Relaxed structures: P-3m1 SrMg2N2(0001) on R-3c Al2O3(0001)

7 cells of SrMg2N2(0001) on 4 of Al2O3(0001), with [41-50] along [1-210]; the film is strained by −0.4% and −0.4% in the plane and +0.3% along its normal. The learned potential PET-MAD placed the film on the substrate, for up to three pairs of terminations. DFT then relaxed up to 6 Å on each side of the interface, with the rest of the substrate held and the rest of the film rigid, and the same atoms of each slab alone.

The interface (64 Al, 42 Mg, 42 N, 96 O and 21 Sr atoms), relaxed in r2SCAN+rVV10:
265
Lattice="9.4981 0 0 -4.7491 8.2256 0 0 0 48" pbc="T T F"
Al 0.001 2.742 6.552
Al 4.75 2.742 6.552
Al -2.374 6.855 6.552
Al 2.375 6.855 6.552
O 3.249 0.062 6.744
O 7.998 0.062 6.744
O 0.804 1.268 6.745
O 5.553 1.268 6.745
O 3.071 2.781 6.744
O 7.82 2.781 6.744
O 0.875 4.175 6.744
O 5.624 4.175 6.744
O -1.571 5.381 6.745
O 3.178 5.381 6.745
O 0.697 6.894 6.744
O 5.446 6.894 6.744
Al 2.375 1.37 7.627
Al 7.124 1.37 7.627
Al 0 5.483 7.627
Al 4.749 5.483 7.627
Al 0 0 7.891
Al 4.749 0 7.891
Al -2.374 4.112 7.891
Al 2.375 4.112 7.891
O 1.637 0.089 8.891
O 6.386 0.089 8.891
O 3.853 1.371 8.892
O 8.602 1.371 8.892
O 1.634 2.649 8.891
O 6.383 2.649 8.891
O -0.737 4.202 8.891
O 4.012 4.202 8.891
O 1.478 5.484 8.892
O 6.227 5.484 8.892
O -0.74 6.762 8.891
O 4.009 6.762 8.891
Al 0 2.741 9.766
Al 4.749 2.741 9.766
Al -2.375 6.854 9.766
Al 2.375 6.854 9.766
Al 2.374 1.371 10.223
Al 7.123 1.371 10.223
Al 0 5.484 10.223
Al 4.749 5.484 10.223
O 0.727 1.482 11.068
O 5.476 1.482 11.068
O -1.454 2.742 11.068
O 3.295 2.742 11.068
O 0.727 4.001 11.068
O 5.476 4.001 11.068
O -1.647 5.595 11.068
O 3.102 5.595 11.068
O -3.829 6.855 11.068
O 0.92 6.855 11.068
O -1.647 8.114 11.068
O 3.102 8.114 11.068
Al 0 0 11.906
Al 4.749 0 11.906
Al -2.375 4.113 11.906
Al 2.375 4.113 11.906
Al 0 2.742 12.389
Al 4.749 2.742 12.389
Al -2.375 6.855 12.389
Al 2.374 6.855 12.389
O 1.454 0 13.227
O 6.203 0 13.227
O -0.727 1.26 13.227
O 4.022 1.26 13.227
O 1.647 2.853 13.227
O 6.396 2.853 13.227
O -0.92 4.113 13.227
O 3.829 4.113 13.227
O -3.102 5.372 13.227
O 1.647 5.372 13.227
O -0.727 6.966 13.227
O 4.022 6.966 13.227
Al 2.374 1.371 14.065
Al 7.124 1.371 14.065
Al 0 5.484 14.065
Al 4.749 5.484 14.065
Al 0 0 14.548
Al 4.749 0 14.548
Al -2.375 4.113 14.548
Al 2.375 4.113 14.548
O 3.102 0.111 15.386
O 7.851 0.111 15.386
O 0.92 1.371 15.386
O 5.669 1.371 15.386
O 3.102 2.631 15.386
O 7.851 2.631 15.386
O 0.727 4.224 15.386
O 5.476 4.224 15.386
O -1.454 5.484 15.386
O 3.295 5.484 15.386
O 0.727 6.743 15.386
O 5.476 6.743 15.386
Al 0 2.742 16.224
Al 4.749 2.742 16.224
Al -2.375 6.855 16.224
Al 2.374 6.855 16.224
Al 2.374 1.371 16.706
Al 7.124 1.371 16.706
Al 0 5.484 16.706
Al 4.749 5.484 16.706
O -0.727 1.482 17.544
O 4.022 1.482 17.544
O 1.454 2.742 17.544
O 6.203 2.742 17.544
O -0.727 4.001 17.544
O 4.022 4.001 17.544
O -3.102 5.595 17.544
O 1.647 5.595 17.544
O -0.92 6.855 17.544
O 3.829 6.855 17.544
O -3.102 8.114 17.544
O 1.647 8.114 17.544
Al 4.792 0.007 18.413
Al 9.47 0.034 18.413
Al 2.375 4.113 18.356
Al 7.108 4.072 18.413
Al -2.375 6.855 18.725
Al -0.004 2.736 18.893
Al 4.756 2.741 18.893
Al 2.371 6.861 18.893
O 3.097 2.824 19.648
O 0.897 4.131 19.648
O 3.129 5.383 19.649
O 0.725 1.241 19.699
O 5.687 4.12 19.698
O 0.711 6.977 19.698
O 5.474 1.258 19.767
O -1.648 2.856 19.767
O -1.664 5.49 19.819
O -3.913 6.921 19.819
O -1.547 8.152 19.819
O 3.297 8.225 19.767
Al 2.361 1.429 20.649
Al 4.705 5.442 20.649
Al 0.057 5.466 20.649
Al 7.124 1.371 20.885
Al 2.375 4.112 20.922
Al 4.785 0.036 21.079
Al 9.449 0.013 21.079
Al 7.136 4.064 21.079
Al -2.375 6.855 21.255
O 1.695 2.691 21.743
O 3.945 4.234 21.744
O 1.484 5.412 21.744
O 1.614 0.096 21.874
O 3.888 1.405 21.924
O -0.727 4.156 21.924
O 6.233 5.463 21.873
O -0.724 6.78 21.874
O 3.963 6.777 21.924
O 6.325 0.039 21.991
O 8.677 1.345 21.991
O 6.37 2.729 21.991
Al 0.182 2.738 22.624
Al 4.662 2.901 22.624
Al 2.28 6.699 22.624
Mg 2.474 1.273 23.519
Mg -0.135 5.447 23.52
Mg 4.785 5.62 23.52
Mg 5.634 0.155 24.131
Mg 8.922 0.69 24.131
Mg 6.815 3.27 24.131
N 0.787 2.347 24.314
N 4.699 3.622 24.313
N 1.638 6.372 24.314
Mg -2.374 6.856 24.404
N 3.645 0.179 24.828
N -1.668 4.981 24.828
N 5.147 7.181 24.828
N 7.124 1.372 24.951
Sr 2.375 4.114 25.479
Sr 5.03 1.823 26.459
Sr -0.937 2.959 26.459
Sr 3.03 7.559 26.459
Sr 1.677 0.626 26.552
Sr 5.744 5.254 26.552
Sr -0.297 6.462 26.552
N -0.322 0.997 28.217
N 3.054 2.128 28.217
N 6.422 3.337 28.217
N 0.315 4.518 28.217
N 3.755 5.696 28.217
N -2.375 6.856 28.213
N 1.024 8.008 28.217
Mg 7.124 1.372 28.749
Mg 3.748 0.193 28.792
Mg 1.063 2.613 28.752
Mg 4.33 3.729 28.752
Mg -1.708 4.885 28.792
Mg 1.73 6 28.752
Mg 5.084 7.263 28.792
Mg -0.339 0.981 30.438
Mg 3.053 2.156 30.438
Mg 6.445 3.331 30.438
Mg 0.339 4.506 30.438
Mg 3.731 5.681 30.438
Mg -2.375 6.856 30.438
Mg 1.018 8.031 30.438
N 3.731 0.197 31.001
N 7.124 1.372 31.001
N 1.018 2.547 31.001
N 4.41 3.722 31.001
N -1.696 4.897 31.001
N 1.696 6.072 31.001
N 5.088 7.248 31.001
Sr 1.696 0.589 32.785
Sr 5.088 1.764 32.785
Sr -1.018 2.939 32.785
Sr 2.374 4.114 32.785
Sr 5.767 5.289 32.785
Sr -0.339 6.464 32.785
Sr 3.053 7.639 32.785
N -0.339 0.981 34.569
N 3.053 2.156 34.569
N 6.445 3.331 34.569
N 0.339 4.506 34.569
N 3.731 5.681 34.569
N -2.375 6.856 34.569
N 1.018 8.031 34.569
Mg 3.731 0.197 35.133
Mg 7.124 1.372 35.133
Mg 1.018 2.547 35.133
Mg 4.41 3.722 35.133
Mg -1.696 4.897 35.133
Mg 1.696 6.072 35.133
Mg 5.088 7.248 35.133
Mg -0.339 0.981 36.792
Mg 3.053 2.156 36.792
Mg 6.445 3.331 36.792
Mg 0.339 4.506 36.792
Mg 3.731 5.681 36.792
Mg -2.375 6.856 36.792
Mg 1.018 8.031 36.792
N 3.732 0.198 37.342
N 7.125 1.373 37.342
N 1.019 2.548 37.342
N 4.411 3.723 37.342
N -1.695 4.898 37.342
N 1.697 6.073 37.342
N 5.089 7.248 37.342
Sr 1.696 0.599 39.138
Sr 5.088 1.774 39.138
Sr -1.018 2.949 39.138
Sr 2.374 4.124 39.138
Sr 5.766 5.299 39.138
Sr -0.34 6.474 39.138
Sr 3.052 7.649 39.138
N -0.337 0.979 40.907
N 3.055 2.154 40.907
N 6.447 3.329 40.907
N 0.341 4.504 40.907
N 3.733 5.679 40.907
N -2.372 6.854 40.907
N 1.02 8.029 40.907
Mg 3.732 0.195 41.495
Mg 7.125 1.37 41.495
Mg 1.019 2.545 41.495
Mg 4.411 3.72 41.495
Mg -1.695 4.895 41.495
Mg 1.697 6.07 41.495
Mg 5.089 7.245 41.495

The strained slab of P-3m1 SrMg2N2(0001) alone (42 Mg, 42 N and 21 Sr atoms), relaxed in r2SCAN+rVV10:
105
Lattice="9.4981 0 0 -4.7491 8.2256 0 0 0 30.72" pbc="T T F"
Mg -0.34 0.981 6.656
Mg 3.052 2.157 6.656
Mg 6.444 3.332 6.656
Mg 0.338 4.507 6.656
Mg 3.73 5.682 6.656
Mg -2.376 6.857 6.656
Mg 1.017 8.032 6.656
N 3.73 0.198 7.248
N 7.122 1.373 7.248
N 1.017 2.548 7.248
N 4.409 3.723 7.248
N -1.697 4.899 7.248
N 1.695 6.074 7.248
N 5.087 7.249 7.248
Sr 1.697 0.591 9.009
Sr 5.089 1.766 9.007
Sr -1.017 2.941 9.008
Sr 2.375 4.116 9.009
Sr 5.767 5.291 9.009
Sr -0.338 6.466 9.008
Sr 3.054 7.641 9.008
N -0.339 0.982 10.789
N 3.054 2.158 10.789
N 6.446 3.333 10.789
N 0.34 4.508 10.789
N 3.732 5.683 10.789
N -2.374 6.858 10.789
N 1.018 8.033 10.789
Mg 3.732 0.199 11.351
Mg 7.124 1.374 11.351
Mg 1.018 2.549 11.351
Mg 4.411 3.724 11.351
Mg -1.695 4.899 11.351
Mg 1.697 6.075 11.351
Mg 5.089 7.25 11.351
Mg -0.338 0.983 13.014
Mg 3.054 2.158 13.014
Mg 6.446 3.333 13.014
Mg 0.34 4.508 13.014
Mg 3.733 5.683 13.014
Mg -2.373 6.858 13.014
Mg 1.019 8.033 13.014
N 3.733 0.199 13.577
N 7.125 1.374 13.577
N 1.019 2.549 13.577
N 4.411 3.725 13.577
N -1.695 4.9 13.577
N 1.697 6.075 13.577
N 5.09 7.25 13.577
Sr 1.697 0.591 15.361
Sr 5.09 1.766 15.361
Sr -1.016 2.941 15.361
Sr 2.376 4.116 15.361
Sr 5.768 5.291 15.361
Sr -0.338 6.466 15.361
Sr 3.054 7.642 15.361
N -0.338 0.983 17.145
N 3.054 2.158 17.145
N 6.446 3.333 17.145
N 0.34 4.508 17.145
N 3.733 5.683 17.145
N -2.373 6.858 17.145
N 1.019 8.033 17.145
Mg 3.733 0.199 17.709
Mg 7.125 1.374 17.709
Mg 1.019 2.549 17.709
Mg 4.411 3.725 17.709
Mg -1.695 4.9 17.709
Mg 1.697 6.075 17.709
Mg 5.09 7.25 17.709
Mg -0.338 0.983 19.368
Mg 3.054 2.158 19.368
Mg 6.446 3.333 19.368
Mg 0.34 4.508 19.368
Mg 3.733 5.683 19.368
Mg -2.373 6.858 19.368
Mg 1.019 8.033 19.368
N 3.734 0.2 19.918
N 7.126 1.375 19.918
N 1.02 2.55 19.918
N 4.412 3.725 19.918
N -1.694 4.9 19.918
N 1.698 6.076 19.918
N 5.09 7.251 19.918
Sr 1.697 0.601 21.714
Sr 5.089 1.776 21.714
Sr -1.017 2.951 21.714
Sr 2.375 4.126 21.714
Sr 5.767 5.301 21.714
Sr -0.339 6.476 21.714
Sr 3.054 7.651 21.714
N -0.336 0.981 23.484
N 3.056 2.156 23.484
N 6.448 3.331 23.484
N 0.343 4.506 23.484
N 3.735 5.681 23.484
N -2.371 6.857 23.484
N 1.021 8.032 23.484
Mg 3.734 0.197 24.071
Mg 7.126 1.372 24.071
Mg 1.02 2.547 24.071
Mg 4.412 3.723 24.071
Mg -1.694 4.898 24.071
Mg 1.698 6.073 24.071
Mg 5.09 7.248 24.071
